Relaxed structures: R-3m PtCoO2(11-20) on I-42m Zr3GeO8(101)

2 cells of PtCoO2(11-20) on 2 of Zr3GeO8(101), with [1-10-1] along [11-1]; the film is strained by +3.0% and −2.7% in the plane and +0.2% along its normal. The learned potential PET-MAD placed the film on the substrate, for up to three pairs of terminations. DFT then relaxed up to 6 Å on each side of the interface, with the rest of the substrate held and the rest of the film rigid, and the same atoms of each slab alone.

The strained slab of R-3m PtCoO2(11-20) alone (18 Co, 36 O and 18 Pt atoms), relaxed in r2SCAN+rVV10:
72
Lattice="-2.5044 5.7962 0 -7.5133 -5.7962 0 0 0 25.6" pbc="T T F"
O -8.341 -2.342 7.189
O -8.307 0.349 7.19
Co -6.446 0.453 7.247
O -4.585 0.555 7.19
O -4.55 3.246 7.189
Co -2.689 3.351 7.247
Pt -7.071 -3.894 7.357
Pt -3.314 -0.996 7.357
Pt -5.193 -2.445 8.547
Co -8.324 -0.997 8.513
Pt -1.436 0.453 8.547
Co -4.567 1.901 8.513
O -6.451 -0.84 8.567
O -6.44 1.745 8.567
O -2.694 2.057 8.567
O -2.684 4.644 8.567
O -8.32 -2.276 9.996
O -8.327 0.283 9.995
Co -6.445 0.452 9.986
O -4.564 0.622 9.996
O -4.571 3.181 9.996
Co -2.689 3.351 9.985
Pt -7.071 -3.894 10.057
Pt -3.314 -0.996 10.057
Pt -5.193 -2.445 11.386
Co -8.324 -0.996 11.387
O -6.441 -0.826 11.39
Pt -1.436 0.453 11.386
O -6.45 1.731 11.39
Co -4.567 1.902 11.387
O -2.684 2.072 11.39
O -2.693 4.628 11.39
Pt -7.072 -3.894 12.804
O -8.327 -2.276 12.804
Pt -3.315 -0.995 12.804
O -8.32 0.283 12.804
Co -6.445 0.452 12.803
O -4.57 0.622 12.804
O -4.564 3.181 12.804
Co -2.688 3.35 12.803
Pt -5.194 -2.445 14.176
Co -8.323 -0.998 14.208
O -6.447 -0.817 14.204
Pt -1.437 0.453 14.176
O -6.442 1.722 14.204
Co -4.566 1.9 14.208
O -2.69 2.081 14.204
O -2.685 4.62 14.204
Pt -7.072 -3.894 15.548
Pt -3.315 -0.996 15.548
O -8.324 -2.267 15.607
O -8.323 0.273 15.606
Co -6.445 0.451 15.605
O -4.567 0.631 15.607
O -4.567 3.171 15.606
Co -2.689 3.349 15.605
Pt -5.193 -2.447 17.003
O -6.458 -0.85 17.021
Pt -1.437 0.451 17.003
O -6.432 1.753 17.021
O -2.701 2.048 17.021
O -2.676 4.651 17.021
Co -8.324 -0.998 17.074
Co -4.567 1.9 17.074
Pt -7.072 -3.896 18.219
Pt -3.315 -0.998 18.219
Co -6.446 0.451 18.349
Co -2.69 3.349 18.349
O -8.341 -2.367 18.385
O -8.308 0.37 18.386
O -4.584 0.531 18.385
O -4.551 3.269 18.386

The interface (18 Co, 8 Ge, 100 O, 18 Pt and 24 Zr atoms), relaxed in r2SCAN+rVV10:
168
Lattice="-2.5044 5.7962 0 -7.5133 -5.7962 0 0 0 44.8" pbc="T T F"
O -9.013 -0.869 7.247
O -4.004 -0.869 7.247
Zr -7.682 0.657 7.834
Zr -2.673 0.657 7.834
O -5.968 1.69 7.804
O -0.959 1.69 7.804
O -5.909 -3.159 8.018
O -3.405 2.637 8.018
Ge -4.996 -1.688 8.451
Ge -2.491 4.108 8.451
O -6.359 -0.617 8.965
O -1.35 -0.617 8.965
O -8.642 0.505 9.521
O -3.633 0.505 9.521
Zr -7.626 -3.873 9.585
Zr -5.121 1.923 9.585
O -8.938 -2.076 9.856
O -3.929 -2.076 9.856
O -6.524 -2.57 10.744
O -4.02 3.226 10.744
Zr -7.524 -0.675 10.966
Zr -2.515 -0.675 10.966
O -6.457 1.243 10.989
O -1.448 1.243 10.989
O -8.793 0.784 11.975
O -3.784 0.784 11.975
Zr -5.043 -3.097 12.053
Zr -2.538 2.7 12.053
O -8.499 -1.77 12.53
O -3.49 -1.77 12.53
O -6.078 -0.921 12.623
O -3.573 4.875 12.623
Ge -7.513 -5.411 13.182
Ge -5.009 0.386 13.182
O -6.078 1.693 13.741
O -1.069 1.692 13.741
O -5.994 -3.256 13.834
O -3.49 2.541 13.834
Zr -7.513 -1.971 14.311
Zr -5.009 3.825 14.311
O -8.949 0.002 14.551
O -3.94 0.002 14.551
O -6.528 -0.457 15.27
O -1.519 -0.457 15.27
Zr -7.513 1.468 15.441
Zr -2.504 1.468 15.441
O -4.023 -2.404 15.611
O -1.519 3.392 15.611
O -6.444 -2.863 16.33
O -3.94 2.933 16.33
Zr -5.009 -0.889 16.57
Zr -2.504 4.907 16.57
O -8.499 0.395 17.047
O -3.49 0.395 17.047
O -6.078 1.243 17.14
O -1.069 1.243 17.14
Ge -7.513 -3.246 17.699
Ge -5.009 2.55 17.699
O -8.582 -1.94 18.258
O -3.573 -1.94 18.258
O -5.994 -1.091 18.351
O -3.49 4.705 18.351
Zr -7.513 0.193 18.828
Zr -2.504 0.193 18.828
O -6.444 -3.629 19.068
O -3.94 2.167 19.068
O -6.518 1.719 19.801
O -1.528 1.687 19.773
Zr -2.49 3.631 19.942
Zr -5.007 -2.154 19.964
O -9.071 -0.225 20.035
O -4.024 -0.238 20.114
O -6.422 -0.68 20.86
O -1.393 -0.68 20.902
Zr -7.501 -4.51 21.079
Zr -4.996 1.279 21.079
O -8.507 -2.433 21.524
O -5.96 -3.242 21.584
O -3.471 2.564 21.59
O -3.563 -2.381 21.716
Ge -7.491 -1.162 22.209
Ge -2.444 -1.122 22.258
O -8.616 0.18 22.525
O -3.531 0.207 22.704
O -5.957 1.166 22.947
O -0.889 1.193 23.017
Zr -5.011 -3.348 23.408
Zr -2.501 2.444 23.398
O -6.325 -1.495 23.496
O -3.84 4.295 23.592
O -8.873 -1.885 24.121
Zr -9.806 -0.128 24.244
Zr -4.952 -0.015 24.307
O -4.041 -1.844 24.42
O -3.742 1.597 24.835
O -8.073 1.088 24.857
Co -7.752 -0.181 26.3
O -5.807 -0.147 26.283
O -9.64 -0.353 26.38
O -5.816 2.434 26.371
Co -3.945 2.625 26.366
O -2.111 2.786 26.408
Pt -4.521 -1.822 26.495
Pt -0.898 1.25 26.49
Pt -6.489 -3.16 27.735
O -7.712 -1.515 27.688
O -7.719 1.024 27.726
Co -5.83 1.172 27.699
O -3.948 1.347 27.735
Co -2.08 4.085 27.721
Pt -2.679 -0.254 27.764
O -3.958 3.912 27.767
Co -7.713 -0.265 29.134
O -5.829 -0.113 29.143
O -5.835 2.436 29.141
Pt -4.585 -1.734 29.153
O -9.593 -0.428 29.172
Pt -0.819 1.187 29.23
Co -3.952 2.623 29.155
O -2.068 2.81 29.164
O -7.702 -1.545 30.549
Pt -6.449 -3.162 30.558
Pt -2.713 -0.287 30.564
O -7.711 1.005 30.556
Co -5.831 1.167 30.554
O -3.951 1.337 30.56
O -3.96 3.898 30.562
Co -2.074 4.08 30.56
Pt -4.578 -1.724 31.97
O -9.584 -0.445 31.97
Co -7.708 -0.276 31.97
O -5.834 -0.106 31.97
Pt -0.822 1.175 31.97
O -5.827 2.453 31.97
Co -3.952 2.622 31.97
O -2.077 2.792 31.97
Pt -6.457 -3.174 33.342
Pt -2.7 -0.275 33.342
O -7.71 -1.545 33.37
O -7.706 0.994 33.37
Co -5.83 1.172 33.374
O -3.954 1.353 33.37
O -3.949 3.892 33.37
Co -2.073 4.07 33.374
Pt -4.579 -1.724 34.714
Pt -0.822 1.174 34.714
O -9.587 -0.455 34.772
Co -7.709 -0.277 34.772
O -5.831 -0.097 34.773
O -5.83 2.443 34.772
Co -3.952 2.621 34.772
O -2.074 2.801 34.773
Pt -6.457 -3.175 36.169
O -7.722 -1.578 36.188
Pt -2.7 -0.277 36.169
O -7.696 1.025 36.188
Co -5.831 1.172 36.24
O -3.965 1.32 36.188
O -3.939 3.923 36.188
Co -2.074 4.07 36.24
Pt -4.579 -1.726 37.385
Pt -0.822 1.172 37.385
Co -7.71 -0.277 37.515
Co -3.953 2.621 37.515
O -9.572 -0.358 37.552
O -5.848 -0.197 37.552
O -5.815 2.541 37.552
O -2.091 2.701 37.552

The interface (18 Co, 8 Ge, 100 O, 18 Pt and 24 Zr atoms), relaxed in r2SCAN+rVV10:
168
Lattice="-2.5044 5.7962 0 -7.5133 -5.7962 0 0 0 44.8" pbc="T T F"
O -6.049 -4.272 7.212
O -3.545 1.524 7.212
O -6.565 -0.954 7.545
O -1.557 -0.954 7.545
Zr -7.223 -2.787 7.875
Zr -4.718 3.009 7.875
O -8.833 -1.387 8.548
O -3.824 -1.387 8.548
Zr -7.557 0.457 8.578
Zr -2.548 0.457 8.578
O -5.943 1.756 9.041
O -0.934 1.756 9.041
O -6.079 -2.951 9.503
O -3.574 2.845 9.503
Ge -4.907 -1.658 9.902
Ge -2.403 4.138 9.902
O -6.035 -0.433 10.459
O -1.026 -0.433 10.459
O -8.491 0.383 10.469
O -3.483 0.383 10.469
Zr -7.524 -4.151 10.98
Zr -5.02 1.646 10.98
O -8.901 -2.191 11.232
O -3.892 -2.191 11.232
O -6.55 -2.633 12.009
O -4.046 3.163 12.009
Zr -7.498 -0.692 12.136
Zr -2.49 -0.692 12.136
O -6.53 1.228 12.288
O -1.521 1.228 12.288
O -8.949 0.769 13.013
O -3.94 0.769 13.013
Zr -5.009 -3.054 13.252
Zr -2.504 2.743 13.252
O -8.499 -1.77 13.73
O -3.49 -1.77 13.73
O -6.078 -0.921 13.822
O -3.573 4.875 13.822
Ge -7.513 -5.411 14.382
Ge -5.009 0.386 14.382
O -6.078 1.693 14.941
O -1.069 1.692 14.941
O -5.994 -3.256 15.033
O -3.49 2.541 15.033
Zr -7.513 -1.971 15.511
Zr -5.009 3.825 15.511
O -8.949 0.002 15.751
O -3.94 0.002 15.751
O -6.528 -0.457 16.47
O -1.519 -0.457 16.47
Zr -7.513 1.468 16.64
Zr -2.504 1.468 16.64
O -4.023 -2.404 16.811
O -1.519 3.392 16.811
O -6.444 -2.863 17.53
O -3.94 2.933 17.53
Zr -5.009 -0.889 17.77
Zr -2.504 4.907 17.77
O -8.499 0.395 18.247
O -3.49 0.395 18.247
O -6.078 1.243 18.34
O -1.069 1.243 18.34
Ge -7.513 -3.246 18.899
Ge -5.009 2.55 18.899
O -3.57 -1.951 19.45
O -8.58 -1.941 19.457
O -5.99 -1.065 19.582
O -3.48 4.745 19.59
Zr -7.522 0.216 20.039
Zr -2.509 0.239 20.013
O -6.399 -3.651 20.207
O -3.871 2.143 20.191
O -6.463 1.698 21.006
O -1.493 1.742 21.054
Zr -5.016 -2.21 21.175
Zr -2.502 3.677 21.164
O -3.962 -0.306 21.311
O -8.983 -0.259 21.394
O -6.414 -0.786 22.151
O -1.388 -0.695 22.2
Zr -4.932 1.181 22.27
Zr -7.568 -4.616 22.369
O -3.555 2.611 22.616
O -5.97 -3.446 22.678
O -3.824 -2.216 23.045
O -8.714 -2.23 23.098
Ge -2.534 -1.08 23.531
Ge -7.358 -1.155 23.602
O -3.33 0.432 23.946
O -5.814 1.172 24.001
O -0.814 1.251 24.195
Zr -2.507 2.35 24.348
Zr -4.898 -3.612 24.44
O -8.253 0.202 24.382
O -6.388 -2.027 24.787
O -4.224 3.808 24.8
O -4.009 -3.05 26.362
Co -8.333 -0.142 26.376
O -6.484 0.131 26.443
Co -4.598 2.816 26.377
O -2.641 2.799 26.418
O -2.649 5.447 26.424
Pt -5.252 -1.386 26.527
Pt -1.333 1.186 26.575
O -8.331 -1.383 27.828
Pt -3.352 -0.109 27.785
O -8.365 1.178 27.8
Co -6.495 1.381 27.779
O -4.621 1.537 27.779
O -4.583 4.073 27.778
Co -2.688 4.216 27.773
Pt -7.086 -2.999 27.853
Co -8.347 -0.095 29.215
O -6.469 0.104 29.214
O -6.48 2.66 29.228
Co -4.595 2.803 29.204
O -2.709 2.944 29.23
O -2.713 5.5 29.206
Pt -5.215 -1.519 29.259
Pt -1.468 1.323 29.25
Pt -7.094 -2.99 30.633
O -8.342 -1.374 30.626
Pt -3.337 -0.091 30.622
O -8.354 1.189 30.624
Co -6.473 1.368 30.62
O -4.589 1.529 30.618
O -4.593 4.081 30.617
Co -2.709 4.242 30.619
Pt -5.215 -1.54 32.031
Co -8.345 -0.093 32.03
O -6.47 0.078 32.031
Pt -1.458 1.358 32.031
O -6.463 2.637 32.031
Co -4.588 2.805 32.03
O -2.713 2.976 32.031
O -2.707 5.535 32.031
Pt -7.093 -2.99 33.402
O -8.347 -1.361 33.431
Pt -3.337 -0.092 33.402
O -8.342 1.178 33.431
Co -6.466 1.356 33.435
O -4.59 1.537 33.431
O -4.585 4.076 33.431
Co -2.709 4.254 33.435
Pt -5.215 -1.541 34.775
Co -8.345 -0.093 34.832
O -6.467 0.086 34.834
Pt -1.458 1.357 34.775
O -6.466 2.627 34.833
Co -4.589 2.805 34.832
O -2.71 2.985 34.834
O -2.71 5.525 34.833
Pt -7.093 -2.991 36.23
O -8.358 -1.395 36.248
Pt -3.337 -0.093 36.23
O -8.332 1.208 36.248
O -4.601 1.503 36.248
O -4.576 4.106 36.248
Co -6.467 1.355 36.301
Co -2.711 4.253 36.301
Pt -5.215 -1.542 37.446
Pt -1.458 1.356 37.446
Co -8.346 -0.094 37.576
O -6.484 -0.013 37.612
O -6.451 2.724 37.613
Co -4.59 2.804 37.576
O -2.727 2.885 37.612
O -2.695 5.622 37.613
